Relaxed crystal structures

Na2AuP (Cmcm), relaxed in HSE06:
{"group": "Cmcm", "cell": {"a": 8.703, "b": 6.861, "c": 5.808}, "sites": [["Na", "8g", 0.1787, 0.3553, 0.25], ["Au", "4a", 0, 0, 0], ["P", "4c", 0, 0.7216, 0.25]]}

Na2AuSb (Cmcm), relaxed in HSE06:
{"group": "Cmcm", "cell": {"a": 9.314, "b": 7.544, "c": 5.944}, "sites": [["Na", "8g", 0.1783, 0.3386, 0.25], ["Au", "4a", 0, 0, 0], ["Sb", "4c", 0, 0.7059, 0.25]]}

K2NaSb (Cmcm), relaxed in HSE06:
{"group": "Cmcm", "cell": {"a": 10.561, "b": 9.264, "c": 6.47}, "sites": [["K", "8g", 0.169, 0.3671, 0.25], ["Na", "4a", 0, 0, 0], ["Sb", "4c", 0, 0.726, 0.25]]}

Rb2NaP (Cmcm), relaxed in HSE06:
{"group": "Cmcm", "cell": {"a": 10.51, "b": 8.772, "c": 6.269}, "sites": [["Rb", "8g", 0.1673, 0.3706, 0.25], ["Na", "4a", 0, 0, 0], ["P", "4c", 0, 0.7404, 0.25]]}

K2NaP (Cmcm), relaxed in HSE06:
{"group": "Cmcm", "cell": {"a": 9.957, "b": 8.584, "c": 6.052}, "sites": [["K", "8g", 0.1665, 0.371, 0.25], ["Na", "4a", 0, 0, 0], ["P", "4c", 0, 0.7321, 0.25]]}

Rb2NaAs (Cmcm), relaxed in HSE06:
{"group": "Cmcm", "cell": {"a": 10.69, "b": 8.98, "c": 6.401}, "sites": [["Rb", "8g", 0.1679, 0.3695, 0.25], ["Na", "4a", 0, 0, 0], ["As", "4c", 0, 0.7383, 0.25]]}
